Relaxed point defects in Te3Bi2 (R-3m)

Each is one defect in a periodic cell, named by the atoms that it adds and removes. Nearby atoms may have rearranged, and its site needn't be the most stable one. Unless it was free, the lattice is the bulk crystal's, which may come from another functional.

One Bi vacancy (Bi23Te36, net moment 1.5 μB), relaxed in r2SCAN+rVV10:
59
Lattice="4.3659 -5.0414 -11.5445 -8.7319 2.5207 -11.5445 -8.7319 17.6447 -11.5445" pbc="T T T"
Te -10.925 13.868 -30.834
Te -8.728 10.094 -26.865
Te -11.025 13.905 -26.833
Bi -8.723 7.56 -25.167
Bi -10.931 11.428 -25.187
Bi -6.565 3.767 -25.139
Bi -6.531 11.337 -25.129
Te -4.372 -2.506 -23.086
Te -10.9 8.82 -23.093
Te -6.543 8.821 -23.094
Te -8.732 12.604 -23.082
Te -13.104 12.654 -23.089
Te -15.254 16.376 -23.069
Te -10.969 16.361 -23.078
Bi -4.273 10.03 -21.12
Bi -4.414 2.52 -21.016
Bi -6.572 6.266 -21.029
Bi -8.702 10.089 -21.002
Bi -6.54 13.831 -21
Bi -10.921 13.87 -21.025
Bi -13.099 17.651 -21.004
Te -4.372 0.006 -19.268
Te -6.569 3.774 -19.318
Te -2.176 3.777 -19.317
Te -8.737 7.556 -19.296
Te -4.371 7.571 -19.315
Te -10.933 11.338 -19.317
Te -6.546 11.333 -19.268
Te -13.105 15.122 -19.291
Te -8.747 15.139 -19.313
Te -4.382 -0.096 -15.294
Te -0.026 -0.016 -15.349
Te -6.536 3.779 -15.332
Te -2.183 3.772 -15.328
Te -8.725 7.578 -15.33
Te -4.355 7.577 -15.343
Te -10.882 11.332 -15.322
Te -6.385 11.43 -15.27
Te -8.715 15.116 -15.34
Bi -6.485 1.21 -13.656
Bi -2.255 1.195 -13.657
Bi -0.103 -2.549 -13.646
Bi -8.732 5.039 -13.628
Bi -4.358 5.056 -13.592
Bi -6.512 8.897 -13.643
Bi -8.634 12.591 -13.63
Te -0.002 2.521 -11.553
Te -6.554 6.301 -11.56
Te 2.181 -1.278 -11.543
Te -4.372 2.522 -11.541
Te -8.734 10.074 -11.55
Bi -0.108 -0.056 -9.597
Bi -4.376 7.682 -9.6
Bi -6.539 3.809 -9.463
Bi -2.211 3.813 -9.484
Bi -6.559 11.345 -9.475
Te -2.175 1.261 -7.767
Te -4.368 5.069 -7.776
Te -2.207 1.256 -3.779
